Relaxed surfaces of Zn4HgS4Se (I-4)

Miller indices refer to the conventional cell with roughly a = 8.7 Å, c = 5.5 Å. A slab's termination, or an adsorbate's site, needn't be the most stable one. Unless it was free, the lattice is the bulk crystal's, which may come from another functional.

A (210) slab (6 Hg, 24 S, 6 Se and 24 Zn atoms), relaxed in r2SCAN+rVV10:
60
Lattice="5.5367 0 0 0 19.491 0 0 0 24.0982" pbc="T T F"
S 0.237 15.565 6.885
S 5.424 4.036 7.01
Se 5.5 11.685 7.004
S 5.406 19.32 7.042
S 0.03 7.845 7.126
Hg 1.04 1.933 7.584
Zn 1.008 5.884 7.633
Zn 1.138 13.636 7.634
Zn 1.08 17.518 7.644
Zn 1.131 9.732 7.69
Hg 4.282 15.586 8.902
Zn 4.279 3.877 9.012
Zn 4.256 7.838 9.015
Zn 4.188 19.464 9.001
S 2.925 9.744 9.082
Zn 4.195 11.698 9.055
S 2.967 1.953 9.215
Se 2.836 5.854 9.163
S 2.768 13.547 9.203
S 2.76 17.621 9.163
S 0.189 3.873 10.901
S 5.46 7.694 11.049
S 5.49 11.811 11.032
Se 0.079 19.482 11.021
Zn 1.534 1.958 11.083
Zn 1.379 5.87 11.142
Zn 1.412 13.64 11.122
S 0.173 15.607 11.116
Hg 1.438 9.746 11.2
Zn 1.525 17.501 11.159
Hg 4.206 3.898 12.899
Zn 4.293 15.634 12.939
Zn 4.18 0.003 12.976
S 2.692 5.95 13.05
Zn 4.148 7.774 12.956
Zn 4.303 11.686 13.015
S 2.941 17.527 12.982
S 2.722 1.833 13.066
Se 2.848 13.653 13.077
S 2.957 9.771 13.198
S 5.536 0.096 14.895
Se 0.067 7.79 14.936
S 0.199 11.691 14.883
S 5.528 15.514 14.935
Zn 1.426 1.946 15.044
S 0.156 3.899 15.016
Zn 1.487 5.806 15.083
Zn 1.511 9.766 15.086
Zn 1.419 13.671 15.097
Hg 1.513 17.549 15.196
Zn 3.899 3.912 16.408
Zn 3.907 0.008 16.464
Zn 3.776 7.76 16.465
Hg 3.809 11.711 16.514
Zn 3.848 15.617 16.455
S 2.798 5.799 16.972
Se 2.731 1.959 17.094
S 2.655 9.608 17.088
S 2.638 13.815 17.056
S 3.005 17.57 17.213

A (132) slab (6 Hg, 24 S, 6 Se and 24 Zn atoms), relaxed in r2SCAN+rVV10 with the first 20 atoms held:
60
Lattice="6.7568 0 0 -2.2198 15.9373 0 0 0 24.1813" pbc="T T F"
Zn 1.125 3.972 11.045
S 1.192 6.298 10.977
S 3.417 0.163 11.127
Zn 5.64 0.852 11.147
Zn 3.364 7.129 11.082
Se 3.403 9.569 11.105
Zn -1.055 10.386 11.146
S -1.241 12.702 11.066
Hg 1.159 13.554 11.105
S 5.706 3.177 11.251
S -2.162 15.868 12.93
Zn 2.23 0.761 13.035
S 4.381 6.334 13.019
Zn 4.528 13.542 12.999
Se 2.268 3.201 13.059
Zn 4.568 4.018 13.1
Hg 0.024 7.185 13.059
S 0.063 9.732 13.081
Zn 2.286 10.422 13.101
S 2.352 12.746 13.205
S 5.667 3.126 6.885
Se 1.034 6.393 7.017
S 3.174 9.512 7.053
S -1.075 12.964 7.107
S 3.347 0.064 7.193
Zn 5.343 1.017 7.596
Zn 0.81 4.108 7.607
Hg -1.45 10.584 7.599
Zn 3.091 7.358 7.701
Zn 0.922 13.815 7.702
Hg 4.602 3.934 9.027
Zn 2.259 10.309 9.026
S 2.368 12.658 9.012
Zn 2.337 0.81 9.13
S 2.163 3.134 9.148
Zn 0.055 7.186 9.107
Zn 4.555 13.487 9.055
S 4.567 6.49 9.189
Se -2.191 15.927 9.185
S 0.093 9.518 9.302
S 3.459 9.494 14.892
S 1.093 15.914 14.938
S 5.697 3.327 15.011
Zn 3.432 7.163 15.029
Se -1.048 12.743 15.001
Hg 5.752 0.769 15.136
Zn 1.175 4.004 15.137
S 1.241 6.337 15.133
Zn -1.114 10.278 15.052
Zn 1.249 13.599 15.113
Zn 2.007 1 16.491
Zn 4.191 4.18 16.482
Zn -0.247 7.354 16.496
Hg 1.956 10.671 16.573
Zn 4.306 13.855 16.568
S 2.245 3.177 17.014
S -0.176 9.536 17.031
Se 4.426 6.441 17.136
S 2.277 13.043 17.111
S 0.124 0.03 17.267

A (310) slab (8 Hg, 32 S, 8 Se and 32 Zn atoms), relaxed in r2SCAN+rVV10 with the first 30 atoms held:
80
Lattice="11.0734 0 0 2.7683 13.7822 0 0 0 25.1658" pbc="T T F"
S 5.656 12.096 10.551
S 11.193 12.096 10.551
Zn 6.98 10.215 10.909
Zn 12.517 10.215 10.909
Se 5.537 8.269 11.205
Se 11.073 8.269 11.205
Zn 1.443 6.324 11.5
Zn 6.98 6.324 11.5
S 5.656 4.443 11.859
S 11.193 4.443 11.859
Zn 1.325 2.461 12.016
Zn 6.862 2.461 12.016
S 5.417 0.654 12.275
S 10.954 0.654 12.275
Hg 4.153 12.404 12.583
Hg 9.689 12.404 12.583
S 2.649 10.372 12.891
S 8.186 10.372 12.891
Zn 4.094 8.565 13.15
Zn 9.63 8.565 13.15
S 2.888 6.583 13.307
S 8.424 6.583 13.307
Zn 4.212 4.702 13.665
Zn 9.748 4.702 13.665
Se 2.768 2.756 13.961
Se 8.305 2.756 13.961
Zn 4.212 0.811 14.257
Zn 9.748 0.811 14.257
S 5.656 12.712 14.615
S 11.193 12.712 14.615
S 5.338 7.653 7.154
S 10.761 7.529 7.256
S 5.662 3.798 7.634
S 11.117 3.801 7.633
Zn 6.418 5.93 7.945
Hg 12.422 9.018 7.877
Zn 12.023 5.783 8.102
Se 10.916 0.058 8.224
Se 8.212 13.768 8.282
Zn 6.605 2.023 8.61
Zn 1.062 2.069 8.616
S 8.249 9.976 8.991
Zn 4.377 7.948 9.095
Zn 3.925 12.16 9.118
Zn 9.492 8.082 9.248
S 3.032 10.022 9.164
Zn 9.338 11.906 9.211
S 2.667 6.221 9.527
S 8.157 6.176 9.499
Hg 4.245 4.196 9.66
Hg 9.716 4.207 9.734
S 2.702 2.14 10.158
S 8.244 2.126 10.171
Zn 4.15 0.298 10.313
Zn 9.659 0.288 10.329
Zn 12.419 10.724 14.839
Zn 6.926 10.742 14.851
S 5.466 8.918 15.004
S 11.019 8.867 14.999
Hg 6.947 6.839 15.441
Hg 1.482 6.81 15.499
S 10.971 4.796 15.641
S 5.393 4.859 15.664
Zn 6.727 2.952 15.917
S 0.257 0.997 16.005
Zn 3.92 12.638 16.045
Zn 9.344 12.914 15.956
Zn 1.607 3.063 16.071
S 5.482 1.058 16.175
Zn 9.369 9.019 16.534
Zn 3.838 8.938 16.571
Se 2.61 10.955 16.938
Se 8.215 11.051 16.887
Zn 9.257 5.272 17.059
Zn 3.657 5.062 17.222
Hg 9.654 2.022 17.287
S 2.88 7.185 17.549
S 8.366 7.264 17.515
S 7.997 3.52 17.904
S 2.573 3.342 18.012

A (310) slab (8 Hg, 32 S, 8 Se and 32 Zn atoms), relaxed in r2SCAN+rVV10:
80
Lattice="5.5367 0 0 0 27.5645 0 0 0 25.1658" pbc="T T F"
S 5.415 7.7 7.175
S 2.532 21.359 7.301
S 0.176 3.852 7.585
S 2.972 17.589 7.574
Zn 0.953 5.999 7.99
Hg 4.142 22.928 7.976
Se 2.762 13.74 8.148
Zn 3.787 19.582 8.112
Se 5.456 0.074 8.282
Zn 3.905 15.733 8.53
Zn 1.127 2.16 8.635
Zn 4.127 8.065 8.935
S 2.764 9.949 8.861
Zn 3.911 11.819 9.079
S 0.319 23.858 9.297
Zn 1.249 26.078 9.303
Zn 1.436 21.759 9.36
Hg 4.229 4.322 9.54
S 2.653 6.234 9.537
Hg 1.487 17.834 9.593
S 5.501 19.965 9.569
S 0.004 15.877 10.103
S 2.739 2.177 10.198
Zn 1.465 13.988 10.178
Zn 4.194 0.409 10.372
S 0.218 12.067 10.43
Zn 1.508 10.016 10.733
S 3.003 25.92 10.668
Se 5.493 8.23 11.107
Zn 4.283 24.054 11.167
Se 2.88 22.042 11.285
Zn 1.456 6.323 11.532
Zn 4.317 20.074 11.607
S 0.08 4.448 11.788
S 2.954 18.208 11.762
Zn 4.153 16.205 11.958
Zn 1.385 2.577 12.088
S 2.781 14.362 12.12
S 5.419 0.729 12.325
Hg 4.252 12.11 12.405
S 2.65 10.297 12.841
Hg 1.484 26.481 12.761
S 0.013 24.229 13.046
Zn 4.154 8.449 13.077
Zn 1.384 22.385 13.208
S 2.849 6.578 13.378
S 0.185 20.382 13.404
Zn 4.225 4.703 13.634
Zn 1.549 18.516 13.559
Se 0.112 16.548 13.88
Zn 1.514 14.537 13.998
Se 2.725 2.796 14.059
Zn 4.276 1.009 14.433
S 0.235 12.67 14.497
S 2.987 26.523 14.735
Zn 1.425 10.617 14.794
S 5.507 8.849 14.968
Zn 4.233 24.602 14.988
S 2.772 22.713 15.063
S 5.422 4.792 15.629
Hg 1.46 6.704 15.625
S 2.732 18.626 15.597
Hg 4.255 20.756 15.573
Zn 4.204 16.831 15.806
Zn 4.017 12.512 15.862
S 3.087 14.732 15.869
Zn 1.143 26.771 16.086
Zn 1.359 2.961 16.231
S 5.532 1.076 16.305
Zn 3.895 8.866 16.531
Zn 1.137 22.857 16.636
Se 2.688 10.952 16.884
Se 5.53 24.851 17.018
Zn 1.018 19.008 17.054
Zn 3.721 5.027 17.176
Hg 1.374 15.662 17.189
S 2.944 7.174 17.581
S 0.203 21.001 17.592
S 5.3 17.232 17.865
S 2.647 3.326 17.991

A (110) slab (6 Hg, 24 S, 6 Se and 24 Zn atoms), relaxed in r2SCAN+rVV10 with the first 30 atoms held:
60
Lattice="6.7568 0 0 2.2198 10.1013 0 0 0 32.6308" pbc="T T F"
Zn 5.613 1.068 12.024
Zn 3.345 6.119 12.024
S 6.601 3.096 12.6
S 4.333 8.146 12.6
Hg 2.244 2.525 13.234
Hg 6.732 7.576 13.234
S 3.412 4.698 13.867
S 7.9 9.749 13.867
Zn 5.584 4.09 14.443
Zn 3.315 9.141 14.443
S 2.282 0.894 15.189
S 6.771 5.945 15.189
Zn 4.506 0.442 15.71
Zn 2.237 5.492 15.71
Se 5.623 2.525 16.315
Se 3.354 7.576 16.315
Zn 1.165 1.976 16.921
Zn 5.653 7.027 16.921
S 2.304 3.939 17.442
S 6.792 8.989 17.442
Zn 4.479 3.594 18.188
Zn 2.21 8.644 18.188
S 0.979 0.57 18.764
S 5.467 5.621 18.764
Hg 3.378 0 19.397
Hg 1.11 5.051 19.397
S 4.546 2.173 20.031
S 2.278 7.223 20.031
Zn 6.718 1.565 20.607
Zn 4.449 6.615 20.607
S 2.131 7.295 7.441
S 4.583 2.321 7.575
Hg 3.848 0.156 7.977
Zn 3.875 6.712 8.555
Zn 6.513 1.926 8.762
S 1.167 3.631 8.853
S 5.573 8.278 9.115
Zn 7.919 7.773 9.37
Zn 3.28 3.037 9.478
Se 8.934 10.062 10.127
Se 4.522 5.047 10.159
Zn 6.895 4.489 10.715
Zn 4.481 9.585 10.807
S 3.432 1.444 11.24
S 7.939 6.478 11.304
S 1.171 3.408 21.307
S 5.574 8.506 21.407
Zn 7.831 8.125 21.767
Zn 3.348 2.88 21.944
Se 4.577 5.02 22.459
Se 6.696 0.038 22.552
Zn 6.917 4.202 23.231
Zn 4.502 9.743 23.156
S 8.047 6.377 23.45
S 3.302 1.554 23.796
Zn 3.499 6.514 23.941
Zn 5.525 1.643 24.083
Hg 6.352 7.392 24.685
S 6.677 3.159 25.138
S 4.246 8.273 25.134

A (110) slab (6 Hg, 24 S, 6 Se and 24 Zn atoms), relaxed in r2SCAN+rVV10:
60
Lattice="5.5367 0 0 0 12.3272 0 0 0 32.6308" pbc="T T F"
S 5.294 5.013 7.416
S 2.535 11.244 7.58
Hg 4.201 9.673 7.991
Zn 1.121 6.144 8.594
Zn 3.684 0.58 8.707
S 2.718 2.548 8.829
S 0.331 8.472 9.1
Zn 4.322 4.167 9.236
Zn 1.483 10.487 9.586
Se 0.018 0.037 10.136
Se 2.863 6.105 10.178
Zn 1.514 2.012 10.683
Zn 4.239 8.005 10.822
S 0.091 3.746 11.221
S 2.941 9.891 11.3
Zn 1.363 5.521 12.016
Zn 4.135 11.756 12.053
S 2.648 1.14 12.559
S 5.459 7.271 12.631
Hg 4.19 3.088 13.17
Hg 1.398 9.238 13.262
S 2.669 5.02 13.877
S 5.454 11.21 13.876
Zn 1.362 0.63 14.43
Zn 4.104 6.75 14.455
S 0.127 2.451 15.172
S 2.918 8.613 15.192
Zn 1.459 4.28 15.71
Zn 4.239 10.46 15.72
Se 2.788 0 16.315
Se 0.027 6.164 16.315
Zn 4.239 1.867 16.91
Zn 1.459 8.048 16.921
S 2.918 3.714 17.439
S 0.127 9.876 17.458
Zn 4.104 5.578 18.176
Zn 1.362 11.697 18.201
S 5.454 1.118 18.755
S 2.669 7.307 18.754
Hg 1.398 3.089 19.368
Hg 4.19 9.24 19.461
S 5.459 5.056 20
S 2.648 11.187 20.072
Zn 4.135 0.571 20.578
Zn 1.363 6.807 20.614
S 2.941 2.437 21.331
S 0.091 8.581 21.41
Zn 4.239 4.323 21.809
Zn 1.514 10.316 21.948
Se 2.863 6.222 22.453
Se 0.018 12.29 22.495
Zn 1.483 1.84 23.044
Zn 4.322 8.16 23.395
S 0.331 3.855 23.531
S 2.718 9.779 23.802
Zn 3.684 11.747 23.924
Zn 1.121 6.183 24.037
Hg 4.201 2.655 24.64
S 2.535 1.084 25.05
S 5.294 7.314 25.215

A (132) slab (9 Hg, 36 S, 9 Se and 36 Zn atoms), relaxed in r2SCAN+rVV10 with the first 30 atoms held:
90
Lattice="6.7568 0 0 -2.2198 15.9373 0 0 0 30.0412" pbc="T T F"
S -2.162 15.868 12.93
Zn 2.23 0.761 13.035
S 4.381 6.334 13.019
Zn 4.528 13.542 12.999
Se 2.268 3.201 13.059
Zn 4.568 4.018 13.1
Hg 0.024 7.185 13.059
S 0.063 9.732 13.081
Zn 2.286 10.422 13.101
S 2.352 12.746 13.205
S 3.461 9.499 14.883
Hg 5.647 0.817 15.012
S 5.685 3.364 15.034
Zn 3.393 7.173 14.952
Zn -1.125 10.33 14.988
Se -1.086 12.77 15.012
S 1.027 15.903 14.972
Zn 1.152 4.053 15.054
Zn 1.214 13.587 15.053
S 1.218 6.378 15.158
S 2.326 3.131 16.836
Zn 2.259 0.805 16.905
Zn 4.498 3.962 16.942
S -0.107 9.535 16.925
Se 4.537 6.402 16.965
Zn 0.08 7.219 17.006
Hg 2.293 10.387 16.965
S 2.331 12.933 16.987
Zn 4.554 13.623 17.007
S 0.084 0.01 17.111
S 5.656 3.129 6.875
Se 1.018 6.402 7.006
S 3.148 9.53 7.04
S -1.094 12.986 7.101
S 3.324 0.082 7.189
Zn 5.322 1.027 7.608
Zn 0.787 4.121 7.617
Hg 5.277 10.608 7.59
Zn 3.067 7.379 7.701
Zn 0.902 13.834 7.705
Hg 4.552 3.964 8.979
Zn 2.228 10.333 9.005
S 2.348 12.678 9.013
Zn 2.304 0.83 9.118
Zn 0.024 7.206 9.08
Zn 4.537 13.506 9.05
Se 0.002 0.007 9.204
S 2.132 3.153 9.166
S 4.54 6.51 9.192
S 0.068 9.533 9.29
S 1.165 6.322 10.951
S -1.248 12.704 11.049
S 3.399 0.174 11.107
Zn 1.106 3.996 11.086
Zn 3.348 7.134 11.108
Se 3.379 9.583 11.08
Hg 1.15 13.56 11.13
Zn 5.621 0.879 11.188
S 5.677 3.204 11.215
Zn -1.062 10.376 11.155
Zn -1.101 10.383 18.845
S -1.042 12.714 18.815
Se 3.37 0.053 18.948
Zn 5.679 0.859 18.925
S 5.479 3.183 18.916
Hg 1.118 4.039 18.861
Zn 3.414 7.252 18.948
Zn 1.131 13.552 18.86
S 1.174 6.581 18.962
S 3.476 9.588 19.078
S 4.566 6.343 20.761
S 2.203 12.764 20.783
S 0.039 0.181 20.864
Zn 4.517 4.017 20.924
Zn -0.01 7.129 20.932
Se 0.071 9.59 20.86
Zn 2.265 0.87 21.023
S 2.328 3.198 20.977
Zn 2.367 10.451 20.977
Hg 4.628 13.567 21.019
Zn 5.293 1.034 22.337
Zn 0.899 13.788 22.336
Zn 0.851 4.207 22.355
Hg 3.058 7.527 22.439
Zn -1.335 10.702 22.423
S 3.352 0.026 22.878
S 0.931 6.386 22.906
Se 5.53 3.288 23.015
S 3.392 9.897 22.976
S -0.976 12.812 23.128

A (210) slab (9 Hg, 36 S, 9 Se and 36 Zn atoms), relaxed in r2SCAN+rVV10 with the first 30 atoms held:
90
Lattice="5.5367 0 0 0 19.491 0 0 0 29.9455" pbc="T T F"
S 2.888 17.524 12.917
Zn 4.094 0.018 13.042
S 2.649 1.843 13.041
Hg 4.153 3.898 13.024
S 2.649 5.954 13.006
Zn 4.094 7.779 13.005
Zn 4.212 11.676 13.041
Se 2.768 13.644 13.024
Zn 4.212 15.612 13.006
S 2.888 9.763 13.13
S 0.119 11.677 14.866
S 5.417 0.106 14.955
Zn 1.325 1.931 14.954
Zn 1.443 5.829 14.99
Se 0 7.796 14.973
Zn 1.443 9.764 14.955
Zn 1.325 13.661 14.991
S 5.417 15.487 14.99
Hg 1.384 17.542 14.973
S 0.119 3.916 15.079
S 2.888 5.83 16.816
Se 2.768 1.949 16.922
Zn 4.212 3.917 16.904
Zn 4.094 7.814 16.941
S 2.649 9.639 16.939
Hg 4.153 11.695 16.922
S 2.649 13.75 16.904
Zn 4.094 15.575 16.903
Zn 4.212 19.472 16.94
S 2.888 17.56 17.028
S 0.126 15.566 6.892
S 5.333 4.031 7.028
Se 5.41 11.682 6.991
S 5.476 7.843 7.13
S 5.314 19.329 7.057
Hg 0.964 1.934 7.594
Zn 0.922 5.883 7.623
Zn 1.045 13.636 7.612
Zn 0.984 17.519 7.63
Zn 1.047 9.731 7.673
Hg 4.206 15.586 8.945
Zn 4.207 3.879 9.043
Zn 4.176 7.831 9.03
Zn 4.111 11.699 9.049
Zn 4.109 19.467 9.028
Se 2.752 5.849 9.148
S 2.848 9.742 9.055
S 2.672 17.625 9.14
S 2.887 1.956 9.219
S 2.678 13.546 9.178
S 0.09 3.874 10.945
S 5.394 11.811 11.033
Se 5.526 -0.002 11.058
Zn 1.443 1.969 11.068
Zn 1.299 5.86 11.121
S 5.381 7.685 11.064
Hg 1.337 9.746 11.141
Zn 1.315 13.638 11.083
S 0.084 15.608 11.149
Zn 1.43 17.506 11.119
Hg 1.337 5.847 18.805
Zn 1.299 9.733 18.824
Zn 1.43 17.578 18.826
S 0.084 19.476 18.796
Zn 1.315 1.955 18.862
S 5.394 3.782 18.913
S 5.381 7.908 18.882
Zn 1.443 13.624 18.877
Se 5.526 15.595 18.888
S 0.09 11.718 19.001
S 2.887 13.637 20.726
S 2.678 2.047 20.767
Se 2.752 9.744 20.798
S 2.672 17.459 20.805
Zn 4.111 3.894 20.896
S 2.848 5.851 20.89
Zn 4.176 7.762 20.915
Zn 4.207 11.714 20.902
Zn 4.109 15.617 20.918
Hg 4.206 0.006 21.001
Zn 1.045 1.957 22.333
Zn 1.047 5.862 22.273
Zn 0.922 9.71 22.322
Zn 0.984 17.565 22.316
Hg 0.964 13.659 22.352
S 5.476 7.75 22.816
S 5.333 11.562 22.918
S 5.314 15.755 22.888
Se 5.41 3.911 22.954
S 0.126 0.027 23.053
